Relaxed structures: P6/mmm BaAg5(0001) on Pm-3m Pd3Sn(111)

1 cell of BaAg5(0001) on 1 of Pd3Sn(111), with [2-1-10] along [10-1]; the film is strained by −3.0% and −3.0% in the plane and +3.0% along its normal. The learned potential PET-MAD placed the film on the substrate, for up to three pairs of terminations. DFT then relaxed up to 6 Å on each side of the interface, with the rest of the substrate held and the rest of the film rigid, and the same atoms of each slab alone.

The interface (15 Ag, 3 Ba, 15 Pd and 5 Sn atoms), relaxed in r2SCAN+rVV10:
38
Lattice="5.647 0 0 -2.8235 4.8905 0 0 0 38.4" pbc="T T F"
Sn -0.003 3.262 7.537
Pd 1.412 0.815 7.627
Pd 4.245 0.813 7.634
Pd 2.825 3.265 7.627
Pd 1.4 2.45 9.877
Pd -1.41 2.452 9.881
Sn -2.82 4.889 9.858
Pd -0.001 4.886 9.882
Pd 0 1.63 12.163
Sn 2.824 1.63 12.163
Pd -1.412 4.075 12.163
Pd 1.412 4.075 12.163
Pd 1.41 0.846 14.439
Pd 4.239 0.843 14.441
Sn 0 3.219 14.442
Pd 2.828 3.271 14.518
Pd -0.015 4.859 16.61
Sn -0.011 0.019 16.716
Pd 1.422 2.424 16.875
Pd 4.214 2.415 16.883
Ag 0.003 1.718 19.201
Ag 2.831 3.272 19.187
Ba 2.829 0.056 19.438
Ag 0.011 0.051 21.547
Ag -1.401 2.502 21.567
Ag 1.423 2.5 21.566
Ba 2.837 0.063 23.933
Ag -0.003 1.695 23.892
Ag 2.855 3.315 23.896
Ag 0.019 0.057 26.236
Ag -1.393 2.505 26.235
Ag 1.428 2.503 26.236
Ag 0.017 1.692 28.543
Ag 2.847 3.321 28.544
Ba 2.843 0.059 28.708
Ag 0.012 0.06 30.868
Ag -1.399 2.506 30.87
Ag 1.424 2.504 30.868

The strained slab of P6/mmm BaAg5(0001) alone (15 Ag and 3 Ba atoms), relaxed in r2SCAN+rVV10:
18
Lattice="5.647 0 0 -2.8235 4.8905 0 0 0 25.6" pbc="T T F"
Ba 2.842 0.032 6.724
Ag 0.007 1.669 7.304
Ag 2.854 3.284 7.304
Ag 0.018 0.03 9.584
Ag -1.394 2.476 9.588
Ag 1.43 2.475 9.585
Ba 2.841 0.03 11.825
Ag 0.003 1.668 11.916
Ag 2.856 3.281 11.915
Ag 0.019 0.027 14.246
Ag -1.392 2.475 14.246
Ag 1.429 2.473 14.247
Ag 0.018 1.662 16.554
Ag 2.848 3.292 16.554
Ba 2.844 0.029 16.718
Ag 0.012 0.03 18.879
Ag -1.398 2.476 18.88
Ag 1.425 2.474 18.878

The interface (15 Ag, 3 Ba, 15 Pd and 5 Sn atoms), relaxed in r2SCAN+rVV10:
38
Lattice="5.647 0 0 -2.8235 4.8905 0 0 0 38.4" pbc="T T F"
Sn -0.003 3.262 7.37
Pd 1.412 0.815 7.46
Pd 4.245 0.813 7.468
Pd 2.825 3.265 7.46
Pd 1.4 2.45 9.71
Pd -1.41 2.452 9.715
Sn -2.82 4.889 9.692
Pd -0.001 4.886 9.715
Pd 0 1.63 11.997
Sn 2.824 1.63 11.997
Pd -1.412 4.075 11.997
Pd 1.412 4.075 11.997
Pd 1.418 0.81 14.302
Pd 4.229 0.823 14.28
Pd 2.825 3.247 14.277
Sn 0.003 3.262 14.307
Sn 2.777 4.873 16.505
Pd 2.842 0.021 16.617
Pd -1.402 2.468 16.601
Pd 1.425 2.464 16.602
Ag 0.046 1.694 18.899
Ag 2.866 1.665 18.905
Ag -1.345 4.1 18.908
Ba 1.429 4.098 20.944
Ag 1.411 0.844 21.222
Ag -1.37 2.461 21.236
Ag 2.852 1.649 23.528
Ag 0.031 1.653 23.538
Ag -1.379 4.097 23.528
Ag 1.435 0.829 25.864
Ag -1.389 2.46 25.864
Ba 1.435 4.09 25.864
Ag 2.85 1.646 28.196
Ag 0.028 1.651 28.188
Ag -1.384 4.09 28.192
Ag 1.423 0.833 30.497
Ag -1.386 2.472 30.499
Ba 1.43 4.096 31.045

The strained slab of P6/mmm BaAg5(0001) alone (15 Ag and 3 Ba atoms), relaxed in r2SCAN+rVV10:
18
Lattice="5.647 0 0 -2.8235 4.8905 0 0 0 25.6" pbc="T T F"
Ag 0.04 1.659 6.732
Ag 2.864 1.66 6.739
Ag -1.371 4.105 6.739
Ba 1.452 4.105 8.829
Ag 1.44 0.851 9.048
Ag -1.359 2.467 9.048
Ag 2.865 1.66 11.349
Ag -1.37 4.105 11.348
Ag 0.042 1.659 11.355
Ag 1.455 0.844 13.692
Ag -1.368 2.474 13.692
Ba 1.456 4.105 13.692
Ag 0.049 1.666 16.016
Ag 2.871 1.66 16.023
Ag -1.363 4.105 16.02
Ag 1.444 0.848 18.325
Ag -1.365 2.487 18.327
Ba 1.451 4.11 18.873
